Relaxed structures from a DFT study of interstitial N at the coincidence interface of B20 CoSi(001) with O-terminated α-quartz SiO2(0001)

They can include metastable forms and reference structures, such as a clean host or a free molecule. Learned potentials proposed many of the starting structures, and made any amorphous part.

A periodic cell (Co81NO84Si116), relaxed in r2SCAN with the first 53 atoms held:
282
Lattice="8.7644 0 0 -4.3822 17.5288 0 0.4487 0.4788 22.386" pbc="T T T"
Si 4.961 2.106 0.055
Si 5.24 7.024 0.192
Co 1.742 8.999 0.379
Si 0.798 11.449 0.407
Si 0.875 2.585 0.453
Si -3.545 15.672 0.505
Si 0.904 15.664 0.513
Co 1.72 0.313 0.612
Co 6.08 4.742 0.554
Co 1.71 4.808 0.555
Si 0.775 6.864 0.585
Co 6.117 9.206 0.722
Co 1.696 13.531 0.729
Co 6.09 0.322 0.773
Co -2.66 13.545 0.801
Si -0.496 4.602 1.247
Si 8.269 0.207 1.279
Si -0.508 8.976 1.32
Si 3.877 13.313 1.329
Si 3.868 0.141 1.441
Co 3.057 2.437 1.383
Si 3.843 4.599 1.356
Co -1.408 6.84 1.446
Co 3.075 6.915 1.446
Si 3.875 9.056 1.356
Co -1.292 11.284 1.366
Si -0.504 13.457 1.439
Co 7.423 2.461 1.516
Co 2.893 11.208 1.535
Co -1.381 15.606 1.588
Co 3.031 15.618 1.562
Si 5.923 9.866 20.24
Si 1.779 1.91 20.289
Si 1.935 6.838 20.293
Si 1.665 12.05 20.29
Si -2.712 14.77 20.303
Si 1.408 17.558 20.334
Si 5.902 5.007 20.362
O 5.599 11.293 20.96
O 2.257 5.487 21.055
O 2.32 0.68 21.152
O 5.605 1.396 21.216
O 0.958 2.953 21.24
O -2.026 13.551 21.185
O 5.63 6.295 21.336
O 5.339 15.816 21.296
O 1.158 16.252 21.252
O 1.503 8 21.426
O 6.083 8.739 21.401
O 1.635 10.843 21.438
O 1.351 13.187 21.415
O 6.093 3.86 21.544
Si -2.283 12.115 22.076
Co 0.837 1.568 2.684
Co 5.191 1.593 2.731
Si 1.707 3.8 2.687
Si 6.036 3.796 2.651
Co 0.838 5.945 2.708
Co 5.183 5.956 2.683
Si 1.687 8.2 2.689
Si 6.039 8.177 2.73
Co 0.752 10.288 2.698
Co 5.195 10.341 2.794
Si -2.736 12.515 2.782
Si 1.656 12.566 2.794
Co 0.802 14.725 2.843
Co 5.153 14.711 2.786
Si -2.723 16.945 2.783
Si 1.686 16.941 2.811
Si -1.331 5.952 3.522
Si 3.065 5.979 3.539
Si -1.36 10.36 3.545
Si 3.053 1.591 3.556
Si 7.444 1.592 3.566
Co -0.406 3.728 3.591
Co 3.935 3.718 3.599
Co -0.447 8.098 3.615
Co 3.94 8.12 3.64
Si 3.044 10.358 3.585
Si -1.353 14.734 3.65
Si 3.039 14.731 3.634
Co -0.468 12.483 3.68
Co 3.911 12.484 3.689
Co -0.452 16.875 3.698
Co 3.944 16.884 3.676
Co 1.738 0.279 4.934
Co 6.137 0.268 4.938
Si 0.877 2.407 4.944
Si 5.263 2.405 4.931
Co 1.758 4.636 4.868
Co 6.13 4.63 4.854
Si 0.882 6.779 4.922
Si 5.254 6.768 4.918
Co 1.739 9.027 4.876
Co 6.098 9.036 4.904
Si 0.849 11.161 4.955
Si 5.234 11.177 5.003
Co -2.665 13.411 4.958
Co 1.721 13.398 4.973
Si -3.533 15.563 5.016
Si 0.862 15.569 5.028
Si -0.496 4.595 5.72
Si 3.892 4.585 5.731
Si -0.537 8.975 5.731
Si 3.862 0.222 5.829
Si 8.249 0.218 5.82
Co 3.025 2.438 5.824
Co 7.4 2.459 5.799
Co -1.381 6.816 5.759
Co 3.02 6.827 5.795
Si 3.864 8.977 5.781
Si -0.526 13.37 5.836
Si 3.855 13.359 5.83
Co -1.396 11.246 5.881
Co 2.97 11.216 5.854
Co -1.396 15.632 5.881
Co 2.996 15.628 5.875
Co 0.816 10.212 7.021
Co 5.227 1.527 7.058
Co 0.765 1.552 7.087
Si 1.703 3.739 7.114
Co 0.844 5.897 7.055
Co 5.212 5.907 7.057
Si 1.708 8.116 7.141
Si 6.059 8.151 7.101
Co 5.144 10.295 7.136
Co 0.798 14.697 7.123
Si 6.101 3.73 7.162
Si -2.748 12.551 7.228
Co 5.142 14.718 7.16
Si -2.714 16.96 7.207
Si 1.634 12.489 7.278
Si 1.692 16.965 7.277
Co 3.959 3.75 7.913
Co -0.411 3.766 7.944
Si 3.064 5.943 7.928
Si -1.291 5.974 7.907
Co -0.449 8.062 7.91
Si -1.37 14.719 7.941
Si 2.923 14.686 7.939
Si 7.409 1.538 8.004
Si 2.95 10.287 7.957
Si -1.235 10.401 8.016
Si 3.195 1.618 8.057
Co 3.917 8.068 8.056
Co 3.858 12.491 8.05
Co -0.549 12.583 8.133
Co -0.437 16.904 8.113
Co 3.909 16.901 8.139
Co 1.708 0.453 9.203
Co 6.189 4.709 9.195
Co 6.165 9.054 9.183
Co 1.73 4.638 9.256
Si 5.326 6.788 9.325
Si 0.846 6.771 9.399
Co 1.792 8.844 9.415
Co 0.756 11.027 9.358
Co -2.873 13.461 9.359
Co 1.586 16.006 9.408
Si 0.796 2.475 9.523
Si 5.243 11.125 9.457
Co 5.419 0.861 9.589
Co 1.831 13.339 9.58
Si -2.926 15.82 9.653
Co 7.206 2.664 9.873
Si 4.063 4.663 9.925
Si -0.452 9.059 9.946
Co 3.8 15.013 9.866
Co 3.007 11.021 10.027
N 0.156 12.612 9.958
Co -0.768 15.156 10.014
Co 3.126 2.516 10.101
Co -1.303 6.969 10.126
Si -0.482 4.716 10.167
Co 3.01 6.663 10.22
Si 4.044 9.009 10.176
Si 3.095 17.503 10.213
Si -0.893 17.557 10.489
Si 3.984 12.932 10.597
Si -1.345 12.946 10.738
Si 1.732 14.803 11.264
Si 5.667 2.111 11.386
Si 1.928 5.091 11.409
Si 1.638 9.996 11.426
O 4.059 8.033 11.6
O 3.776 17.687 11.72
O 0.235 4.941 11.886
O 0.168 15.011 11.926
O 4.233 2.701 12.004
O 7.16 6.792 11.989
O 0.15 10.251 12.113
O -1.124 17.236 12.131
O -1.446 12.317 12.235
O 4.22 12.777 12.228
O 2.51 14.738 12.708
O 6.504 1.87 12.793
O 2.545 4.51 12.795
O 2.398 9.578 12.829
Si -0.656 5.969 12.935
Si -0.468 16.068 13.042
Si 7.858 1 13.083
Si 3.619 8.554 13.099
Si -0.592 11.263 13.134
Si 3.648 3.459 13.333
Si 3.627 13.759 13.36
O 0.344 1.924 13.557
O 0.499 6.831 13.668
O 4.849 9.304 13.797
O 4.796 14.674 13.948
O 7.374 4.997 13.994
O 3.069 7.354 14.029
O 0.487 12.11 13.973
O -1.443 15.204 13.987
O 0.648 16.765 13.952
O 4.81 4.258 14.08
O -1.515 10.353 14.069
O 2.904 2.365 14.238
O 3.142 17.523 14.304
O 2.98 12.852 14.518
Si 1.415 2.023 14.785
Si 1.656 7.035 14.776
Si 6.037 9.63 14.835
Si 6.148 4.545 14.941
Si -2.664 14.631 14.88
Si 1.614 12.257 15.121
Si 1.786 17.063 15.052
O -2.401 13.127 15.438
O 1.475 0.587 15.492
O 6.535 8.253 15.522
O 1.833 5.692 15.631
O 6.549 3.19 15.712
O 1.236 8.268 15.73
O 1.957 10.818 15.744
O 1.037 3.179 15.85
O 2.114 15.701 15.847
O 5.652 0.71 16.038
O 5.822 5.733 15.984
O 5.523 10.657 15.971
O 1.059 13.284 16.24
O -2.942 15.555 16.16
Si 1.484 9.57 16.643
Si 5.88 12.101 16.608
Si 1.421 4.522 16.666
Si 6.1 7.174 16.653
Si -3.008 17.067 16.707
Si 6.018 2.103 16.79
Si 1.498 14.681 16.939
O 4.728 7.673 17.342
O 4.526 12.612 17.324
O 0.103 9.977 17.374
O 4.714 2.69 17.527
O 0.1 4.938 17.494
O 4.361 17.232 17.508
O 2.695 4.351 17.64
O 0.185 15.35 17.574
O -1.704 17.273 17.631
O 7.284 7.043 17.747
O 2.639 9.275 17.722
O -1.677 11.932 17.683
O 7.209 1.852 17.842
O 2.641 14.369 18.036
Si 3.824 8.451 18.428
Si -0.631 10.948 18.432
Si 3.79 3.563 18.528
Si -0.531 5.992 18.543
Si -0.673 16.378 18.487
Si 8.173 0.784 18.581
Si 3.79 13.359 18.552
O 0.704 1.541 19.132
O 0.334 17.456 19.139
O 4.738 9.517 19.227
O 0.463 11.837 19.233
O 4.747 4.625 19.323
O 0.657 6.786 19.277
O 4.919 14.172 19.34
O 3.206 7.396 19.462
O -1.432 10.001 19.469
O 3.054 12.26 19.506
O -1.508 15.447 19.497
O 3.052 2.625 19.58
O 7.303 5.19 19.601
O 2.909 17.569 19.715

A periodic cell (Co81NO84Si116), relaxed in r2SCAN with the first 53 atoms held:
282
Lattice="8.7644 0 0 -4.3822 17.5288 0 0.4487 0.4788 22.386" pbc="T T T"
Si 4.961 2.106 0.055
Si 5.24 7.024 0.192
Co 1.742 8.999 0.379
Si 0.798 11.449 0.407
Si 0.875 2.585 0.453
Si -3.545 15.672 0.505
Si 0.904 15.664 0.513
Co 1.72 0.313 0.612
Co 6.08 4.742 0.554
Co 1.71 4.808 0.555
Si 0.775 6.864 0.585
Co 6.117 9.206 0.722
Co 1.696 13.531 0.729
Co 6.09 0.322 0.773
Co -2.66 13.545 0.801
Si -0.496 4.602 1.247
Si 8.269 0.207 1.279
Si -0.508 8.976 1.32
Si 3.877 13.313 1.329
Si 3.868 0.141 1.441
Co 3.057 2.437 1.383
Si 3.843 4.599 1.356
Co -1.408 6.84 1.446
Co 3.075 6.915 1.446
Si 3.875 9.056 1.356
Co -1.292 11.284 1.366
Si -0.504 13.457 1.439
Co 7.423 2.461 1.516
Co 2.893 11.208 1.535
Co -1.381 15.606 1.588
Co 3.031 15.618 1.562
Si 5.923 9.866 20.24
Si 1.779 1.91 20.289
Si 1.935 6.838 20.293
Si 1.665 12.05 20.29
Si -2.712 14.77 20.303
Si 1.408 17.558 20.334
Si 5.902 5.007 20.362
O 5.599 11.293 20.96
O 2.257 5.487 21.055
O 2.32 0.68 21.152
O 5.605 1.396 21.216
O 0.958 2.953 21.24
O -2.026 13.551 21.185
O 5.63 6.295 21.336
O 5.339 15.816 21.296
O 1.158 16.252 21.252
O 1.503 8 21.426
O 6.083 8.739 21.401
O 1.635 10.843 21.438
O 1.351 13.187 21.415
O 6.093 3.86 21.544
Si -2.283 12.115 22.076
Co 0.833 1.567 2.688
Co 5.189 1.592 2.736
Si 1.704 3.799 2.688
Si 6.034 3.794 2.652
Co 0.836 5.945 2.708
Co 5.182 5.956 2.683
Si 1.687 8.202 2.691
Si 6.038 8.175 2.727
Co 0.754 10.288 2.696
Co 5.196 10.341 2.791
Si -2.736 12.516 2.779
Si 1.658 12.566 2.792
Co 0.801 14.727 2.841
Co 5.151 14.712 2.785
Si -2.726 16.945 2.786
Si 1.686 16.944 2.813
Si -1.333 5.954 3.523
Si 3.063 5.979 3.538
Si -1.358 10.358 3.544
Si 3.047 1.591 3.559
Si 7.439 1.594 3.572
Co -0.409 3.728 3.595
Co 3.931 3.717 3.6
Co -0.446 8.101 3.617
Co 3.937 8.122 3.635
Si 3.042 10.357 3.585
Si -1.356 14.738 3.647
Si 3.039 14.735 3.634
Co -0.466 12.484 3.672
Co 3.912 12.482 3.687
Co -0.456 16.881 3.699
Co 3.939 16.89 3.682
Co 1.729 0.28 4.941
Co 6.128 0.269 4.949
Si 5.255 2.407 4.938
Co 1.753 4.638 4.869
Co 6.126 4.631 4.853
Si 0.879 6.783 4.92
Si 5.253 6.769 4.914
Co 1.729 9.035 4.885
Co 6.099 9.027 4.897
Si 0.867 2.405 4.953
Si 0.851 11.166 4.962
Si 5.24 11.174 4.994
Co -2.67 13.415 4.953
Co 1.73 13.402 4.966
Si -3.545 15.566 5.022
Si 0.862 15.572 5.021
Si -0.502 4.601 5.721
Si 3.886 4.587 5.729
Si -0.533 8.985 5.739
Si 3.851 0.22 5.84
Si 8.235 0.221 5.838
Co 3.008 2.438 5.83
Co 7.393 2.462 5.811
Co -1.378 6.825 5.76
Co 3.015 6.833 5.791
Si 3.866 8.98 5.768
Si -0.521 13.369 5.805
Si 3.869 13.358 5.821
Co -1.386 11.23 5.856
Co 2.967 11.223 5.852
Co -1.406 15.648 5.869
Co 2.995 15.627 5.878
Co 0.762 1.549 7.104
Co 5.194 1.534 7.06
Si 1.694 3.752 7.113
Co 0.834 5.913 7.054
Co 5.206 5.912 7.053
Si 1.696 8.129 7.13
Si 6.06 8.149 7.094
Co 0.809 10.242 7.066
Co 5.161 10.288 7.119
Co 0.802 14.69 7.101
Si 6.088 3.739 7.161
Si -2.736 12.54 7.208
Co 5.144 14.721 7.192
Si -2.742 16.938 7.233
Si 1.634 12.485 7.336
Si 1.67 16.977 7.288
Co -0.414 3.79 7.944
Co 3.944 3.752 7.91
Si -1.294 5.999 7.912
Si 3.057 5.957 7.918
Co -0.446 8.095 7.933
Si 2.99 10.289 7.933
Si 2.927 14.615 7.905
Si -1.374 14.679 7.867
Si 7.391 1.567 8.022
Co 3.906 8.076 8.037
Si -1.244 10.423 8.037
Co 3.886 12.481 8.021
Co -0.537 12.601 8.049
Si 3.154 1.614 8.059
Co -0.461 16.857 8.199
Co 3.861 16.933 8.168
Co 1.702 0.392 9.227
Co 1.725 4.671 9.244
Co 6.184 4.725 9.19
Co 6.144 9.045 9.171
Si 5.317 6.801 9.318
Co 1.637 15.862 9.271
Si 0.841 6.808 9.411
Co 1.769 8.907 9.383
Si 5.238 11.106 9.446
Co -2.755 13.349 9.356
Si 0.817 2.48 9.479
Co 0.676 11.087 9.453
Co 5.565 0.819 9.571
Co 1.869 13.273 9.647
Si -2.687 15.701 9.674
Co 3.943 14.961 9.802
Co 7.22 2.721 9.888
Si 4.056 4.685 9.914
Co -0.48 14.676 9.872
Si -0.5 9.12 9.996
Co 2.929 11.055 9.982
Co 3.085 2.547 10.1
Co -1.306 6.997 10.126
Si 4.026 9.022 10.148
Si -0.476 4.752 10.164
Co 3.002 6.691 10.211
Si -0.853 12.525 10.403
Si 3.192 17.483 10.354
Si -0.831 17.739 10.454
Si 4.059 12.892 10.598
N 2.682 15.91 10.875
Si 5.672 2.111 11.378
Si 1.928 5.117 11.4
Si 1.596 9.974 11.406
Si 1.694 14.605 11.425
O 4.042 8.058 11.579
O 8.386 0.512 11.693
O 0.24 4.963 11.882
O 0.151 15.053 11.89
O 4.227 2.704 11.989
O 7.157 6.807 11.986
O -1.172 12.141 11.991
O -1.111 17.246 12.031
O 0.127 9.902 12.198
O 4.335 12.676 12.214
O 6.493 1.928 12.805
O 2.557 4.53 12.777
O 2.488 9.706 12.774
Si -0.661 5.982 12.932
O 2.299 14.23 12.896
Si -0.504 16.085 12.989
Si 7.884 1.123 13.108
Si 3.624 8.602 13.08
Si -0.518 11.128 13.071
Si 3.65 3.471 13.322
Si 3.648 13.515 13.409
O 0.292 2.067 13.7
O 0.488 6.833 13.68
O 4.874 9.29 13.792
O 0.612 11.934 13.891
O 4.709 14.59 13.948
O -1.542 15.252 13.9
O 0.604 16.76 13.931
O 7.369 5.001 13.981
O 3.029 7.418 14.005
O 4.811 4.267 14.073
O -1.546 10.417 14.063
O 2.898 2.393 14.239
O 3.123 17.52 14.205
O 3.165 12.531 14.585
Si 1.652 7.025 14.777
Si 6.043 9.648 14.836
Si -2.714 14.632 14.832
Si 1.433 2.059 14.853
Si 6.146 4.563 14.936
Si 1.778 17.079 14.994
Si 1.681 12.139 15.091
O -2.392 13.146 15.421
O 1.491 0.591 15.489
O 6.556 8.279 15.532
O 1.879 5.658 15.59
O 6.554 3.223 15.726
O 1.21 8.193 15.795
O 1.915 10.738 15.823
O 2.117 15.738 15.819
O 5.663 0.742 15.976
O 1.103 3.162 15.976
O 5.824 5.763 15.967
O 5.524 10.666 15.975
O 1.121 13.288 16.091
O -2.989 15.562 16.109
Si 5.899 12.114 16.593
Si 1.455 4.559 16.698
Si 6.096 7.198 16.65
Si 1.444 9.497 16.708
Si -3.007 17.057 16.694
Si 6.011 2.112 16.774
Si 1.513 14.664 16.864
O 4.712 7.688 17.325
O 4.561 12.613 17.34
O 0.058 9.907 17.417
O 4.695 2.691 17.507
O 0.115 5.002 17.478
O 0.191 15.295 17.538
O 4.371 17.239 17.506
O -1.689 17.224 17.606
O 2.716 4.428 17.69
O -1.646 11.936 17.657
O 7.191 1.84 17.835
O 7.258 7.062 17.769
O 2.594 9.229 17.795
O 2.644 14.342 17.973
Si 3.824 8.433 18.446
Si -0.633 10.943 18.435
Si 3.794 3.567 18.529
Si -0.538 6.019 18.549
Si 3.794 13.362 18.543
Si -0.652 16.332 18.462
Si 8.171 0.787 18.578
O 0.699 1.547 19.133
O 0.351 17.415 19.121
O 4.741 9.508 19.229
O 0.476 11.83 19.219
O 4.762 4.612 19.323
O 0.654 6.811 19.283
O 4.902 14.193 19.346
O 3.235 7.364 19.485
O -1.432 10.019 19.489
O 3.053 12.273 19.507
O -1.497 15.423 19.488
O 3.05 2.619 19.569
O 7.307 5.197 19.603
O 2.913 17.576 19.72

A periodic cell (Co81NO84Si116), relaxed in r2SCAN with the first 53 atoms held:
282
Lattice="8.7644 0 0 -4.3822 17.5288 0 0.4487 0.4788 22.386" pbc="T T T"
Si 4.961 2.106 0.055
Si 5.24 7.024 0.192
Co 1.742 8.999 0.379
Si 0.798 11.449 0.407
Si 0.875 2.585 0.453
Si -3.545 15.672 0.505
Si 0.904 15.664 0.513
Co 1.72 0.313 0.612
Co 6.08 4.742 0.554
Co 1.71 4.808 0.555
Si 0.775 6.864 0.585
Co 6.117 9.206 0.722
Co 1.696 13.531 0.729
Co 6.09 0.322 0.773
Co -2.66 13.545 0.801
Si -0.496 4.602 1.247
Si 8.269 0.207 1.279
Si -0.508 8.976 1.32
Si 3.877 13.313 1.329
Si 3.868 0.141 1.441
Co 3.057 2.437 1.383
Si 3.843 4.599 1.356
Co -1.408 6.84 1.446
Co 3.075 6.915 1.446
Si 3.875 9.056 1.356
Co -1.292 11.284 1.366
Si -0.504 13.457 1.439
Co 7.423 2.461 1.516
Co 2.893 11.208 1.535
Co -1.381 15.606 1.588
Co 3.031 15.618 1.562
Si 5.923 9.866 20.24
Si 1.779 1.91 20.289
Si 1.935 6.838 20.293
Si 1.665 12.05 20.29
Si -2.712 14.77 20.303
Si 1.408 17.558 20.334
Si 5.902 5.007 20.362
O 5.599 11.293 20.96
O 2.257 5.487 21.055
O 2.32 0.68 21.152
O 5.605 1.396 21.216
O 0.958 2.953 21.24
O -2.026 13.551 21.185
O 5.63 6.295 21.336
O 5.339 15.816 21.296
O 1.158 16.252 21.252
O 1.503 8 21.426
O 6.083 8.739 21.401
O 1.635 10.843 21.438
O 1.351 13.187 21.415
O 6.093 3.86 21.544
Si -2.283 12.115 22.076
Co 0.836 1.565 2.687
Co 5.194 1.59 2.735
Si 1.708 3.796 2.692
Si 6.039 3.792 2.655
Co 0.842 5.94 2.71
Co 5.188 5.951 2.685
Si 1.691 8.194 2.695
Si 6.043 8.169 2.731
Co 0.759 10.28 2.695
Co 5.202 10.333 2.793
Si -2.732 12.508 2.776
Si 1.663 12.562 2.793
Co 0.808 14.722 2.839
Co 5.153 14.707 2.782
Si -2.723 16.942 2.783
Si 1.69 16.94 2.812
Si -1.324 5.944 3.527
Si 3.069 5.971 3.542
Si -1.35 10.347 3.546
Si 3.055 1.585 3.556
Si 7.444 1.59 3.573
Co -0.403 3.72 3.602
Co 3.939 3.712 3.605
Co -0.438 8.088 3.623
Co 3.945 8.109 3.64
Si 3.048 10.347 3.585
Si -1.348 14.727 3.64
Si 3.043 14.727 3.634
Co -0.455 12.472 3.672
Co 3.917 12.471 3.688
Co -0.446 16.87 3.696
Co 3.944 16.883 3.682
Co 1.741 0.271 4.934
Co 6.138 0.26 4.947
Si 5.269 2.397 4.939
Co 1.766 4.624 4.88
Co 6.141 4.621 4.865
Si 0.89 6.766 4.933
Si 5.267 6.756 4.923
Co 1.743 9.021 4.89
Co 6.114 9.011 4.903
Co -2.655 13.4 4.944
Si 0.875 2.394 4.956
Si 0.863 11.152 4.965
Si 5.25 11.159 4.994
Co 1.737 13.391 4.971
Si -3.536 15.552 5.009
Si 0.872 15.558 5.029
Si -0.483 4.575 5.745
Si 3.9 4.575 5.74
Si -0.517 8.963 5.747
Si 3.867 0.204 5.83
Si 8.24 0.208 5.838
Co 3.021 2.422 5.824
Co 7.407 2.448 5.825
Co -1.357 6.797 5.774
Co 3.028 6.816 5.797
Si 3.88 8.961 5.774
Si 3.868 13.34 5.823
Si -0.501 13.355 5.804
Co -1.386 15.625 5.849
Co -1.372 11.207 5.85
Co 2.977 11.205 5.857
Co 2.997 15.607 5.88
Co 0.775 1.528 7.105
Co 5.213 1.519 7.062
Si 1.715 3.724 7.132
Co 0.86 5.883 7.076
Co 5.247 5.889 7.061
Si 1.722 8.107 7.145
Si 6.085 8.123 7.104
Co 0.832 10.222 7.065
Co 5.178 10.262 7.118
Co 0.83 14.675 7.133
Co 5.154 14.693 7.146
Si 6.095 3.714 7.173
Si -2.721 12.517 7.189
Si -2.725 16.906 7.199
Si 1.685 16.96 7.301
Si 1.658 12.47 7.353
Si -1.363 14.652 7.846
Co 3.947 3.74 7.924
Si 3.095 5.928 7.926
Si -1.262 5.967 7.934
Co -0.415 8.065 7.94
Si 3.007 10.269 7.944
Si 2.962 14.644 7.947
Si 3.17 1.558 8.017
Co -0.393 3.716 7.991
Co 3.935 8.047 8.05
Si -1.222 10.399 8.036
Co 3.916 12.45 8.012
Co -0.529 12.57 8.026
Si 7.387 1.572 8.074
Co 3.884 16.897 8.096
Co -0.445 16.826 8.164
Co 1.703 0.316 9.2
Co 6.263 4.639 9.241
Co 6.174 9.022 9.177
Co 1.814 4.62 9.28
Si 5.348 6.744 9.319
Co -2.735 13.347 9.322
Si 0.897 6.774 9.426
Co 1.805 8.881 9.404
Co 0.713 11.079 9.441
Si 5.26 11.093 9.449
Co 1.69 15.942 9.401
Si 0.893 2.418 9.506
Co 5.495 0.847 9.571
Co 1.932 13.306 9.595
Si -2.647 15.657 9.693
Co -0.46 14.696 9.848
Co 3.978 15.006 9.814
Co 3.083 2.398 10.01
Si 4.087 4.618 9.999
Si -0.464 9.096 9.989
Co 2.962 11.055 9.994
Co 7.507 2.562 10.076
Co -1.257 6.964 10.13
Si -0.358 4.695 10.158
Co 3.061 6.646 10.243
Si 4.057 9.007 10.153
Si 3.16 17.477 10.216
Si -0.843 12.514 10.364
Si -0.837 17.635 10.451
Si 4.088 12.919 10.569
N 5.385 3.946 10.879
Si 5.499 2.287 11.337
Si 1.688 14.724 11.261
Si 1.616 9.983 11.42
Si 1.985 5.061 11.453
O 4.068 8.035 11.577
O 3.86 17.599 11.724
O 0.295 4.94 11.921
O -1.215 12.117 11.933
O 0.171 14.935 11.949
O 7.187 6.773 11.969
O -1.172 17.095 11.995
O 6.974 2.258 12.204
O 0.147 9.927 12.209
O 4.364 12.818 12.195
O 4.359 2.188 12.519
O 2.628 4.256 12.701
O 2.543 14.697 12.657
O 2.498 9.67 12.783
Si 7.945 1.137 12.923
Si -0.648 5.956 12.939
Si -0.562 11.138 13.044
Si -0.516 16.003 12.99
Si 3.626 8.557 13.077
Si 3.659 13.731 13.323
O 0.466 1.925 13.525
Si 3.703 3.316 13.475
O 0.469 6.844 13.696
O 4.858 9.241 13.821
O 0.508 12.004 13.882
O -1.508 15.166 13.935
O 0.532 16.77 13.925
O 7.369 4.996 13.995
O 3.026 7.351 13.969
O -1.586 10.408 14.025
O 4.728 14.684 14.028
O 7.277 0.325 14.147
O 4.788 4.296 14.135
O 3.001 12.744 14.407
O 2.897 2.445 14.554
Si 1.647 7.037 14.776
Si 6.038 9.627 14.838
Si 1.371 2.041 14.879
Si -2.685 14.616 14.888
Si 6.148 4.564 14.958
Si 1.61 12.25 15.038
Si 1.68 17.181 14.971
O -2.409 13.109 15.427
O 6.583 8.274 15.54
O 1.342 0.588 15.555
O 1.834 5.678 15.611
O 6.546 3.197 15.713
O 1.273 8.28 15.735
O 1.922 10.864 15.788
O 2.135 15.846 15.773
O 0.883 3.195 15.903
O 5.521 0.764 16.014
O 5.865 5.755 16.012
O 5.516 10.642 15.981
O 1.077 13.399 16.048
O -2.898 15.541 16.18
Si 5.887 12.088 16.604
Si 1.383 4.534 16.668
Si 6.108 7.206 16.667
Si 1.482 9.585 16.655
Si -3.012 17.04 16.748
Si 5.997 2.111 16.784
Si 1.532 14.757 16.821
O 4.711 7.704 17.312
O 4.544 12.604 17.329
O 0.09 9.947 17.386
O 0.081 5.016 17.486
O 0.219 15.37 17.525
O 4.74 2.731 17.568
O 2.661 4.333 17.637
O 4.384 17.143 17.6
O -1.683 17.281 17.625
O 2.635 9.304 17.739
O -1.662 11.925 17.671
O 7.211 1.774 17.788
O 7.25 7.096 17.809
O 2.671 14.382 17.909
Si 3.818 8.46 18.422
Si -0.63 10.937 18.433
Si 3.776 3.584 18.538
Si 3.787 13.385 18.52
Si -0.654 16.364 18.466
Si 8.179 0.758 18.592
Si -0.55 6.031 18.563
O 0.699 1.551 19.129
O 0.345 17.442 19.134
O 4.736 9.513 19.233
O 0.465 11.825 19.232
O 4.723 4.654 19.338
O 0.641 6.808 19.304
O 4.903 14.192 19.34
O 3.199 7.391 19.445
O -1.433 10.001 19.475
O 3.032 12.307 19.485
O -1.503 15.427 19.471
O 3.052 2.632 19.59
O 7.301 5.184 19.601
O 2.917 17.579 19.747
